Relaxed structures from a DFT study of the aqueous cleavage of the Si-O bond of Si(OH)3-OGa(OH)2(H2O) (a cluster model of a silicate of Ga) by F⁻; 3 further explicit waters

They can include metastable forms and fragments. Learned potentials proposed many of the starting structures.

The reactants' complex (1 F, 1 Ga, 13 H, 10 O and 1 Si atoms, charge -1, singlet), relaxed in B3LYP-D4 in a continuum of water:
26
pbc="F F F"
O 2.205 -0.769 1.161
Ga 1.035 0.631 0.868
O 1.328 2.243 1.706
O 1.035 0.987 -1.041
O -0.657 0.088 1.309
Si -1.908 -0.662 0.623
O -3.255 -0.573 1.573
O -1.607 -2.265 0.412
O -2.345 0.026 -0.794
F -1.072 2.139 -1.561
O 0.99 -1.275 -2.401
O -0.735 3.774 0.555
O 1.028 -2.78 -0.133
H 3.113 -0.561 0.894
H 2.214 2.595 1.535
H 1.04 0.144 -1.593
H 0.179 1.508 -1.316
H -3.236 -1.058 2.411
H -0.672 -2.519 0.217
H -1.89 0.867 -1.085
H 0.123 -1.357 -2.828
H 0.982 -1.939 -1.668
H -0.91 3.21 -0.235
H 0.011 3.318 1.004
H 1.564 -2.124 0.396
H 1.439 -3.648 -0.008

The products' complex (1 F, 1 Ga, 13 H, 10 O and 1 Si atoms, charge -1, singlet), relaxed in B3LYP-D4 in a continuum of water:
26
pbc="F F F"
O 1.226 0.503 1.545
Ga 0.64 1.967 0.535
O 1.655 3.483 0.852
O -1.155 2.383 0.824
O 0.626 1.404 -1.252
Si -2.461 -0.386 -0.926
O -1.032 -0.511 -1.696
O -2.514 -1.32 0.4
O -2.896 1.153 -0.665
F -3.589 -0.977 -1.915
O 0.753 -2.509 -1.071
O -0.163 -1.823 1.493
O 2.927 -0.949 -0.107
H 1.573 0.761 2.412
H 2.602 3.279 0.858
H -1.391 2.383 1.763
H 0.323 -0.96 1.566
H -0.364 0.254 -1.566
H 2.389 -0.415 0.521
H -2.269 1.678 -0.069
H 1.506 1.107 -1.53
H 0.075 -1.882 -1.418
H 0.237 -2.253 0.707
H -1.643 -1.515 0.864
H 2.268 -1.543 -0.52
H 0.679 -3.314 -1.604

An intermediate (1 F, 1 Ga, 13 H, 10 O and 1 Si atoms, charge -1, singlet), relaxed in B3LYP-D4 in a continuum of water:
26
pbc="F F F"
O 0.141 0.412 -2.443
Ga 1.266 0.784 -1.006
O 1.004 2.572 -0.56
O 3.062 0.447 -1.266
O 0.636 -0.1 0.567
Si 0.34 -1.863 0.688
O 1.059 -1.87 2.198
O -1.319 -1.583 0.613
O 1.249 -1.997 -0.714
F 0.084 -3.574 0.735
O -2.278 0.34 -1.164
O -1.621 2.71 0.152
O -0.608 1.455 2.331
H 0.311 -0.476 -2.79
H 1.298 3.165 -1.265
H 3.202 -0.511 -1.302
H -0.683 2.774 -0.166
H 1.054 -2.74 2.622
H -1.852 -2.39 0.658
H 1.315 -2.893 -1.073
H -1.96 1.908 -0.313
H -1.467 0.373 -1.732
H -2.035 -0.335 -0.49
H -1.107 1.965 1.639
H -1.281 0.959 2.821
H 0.192 0.469 1.259
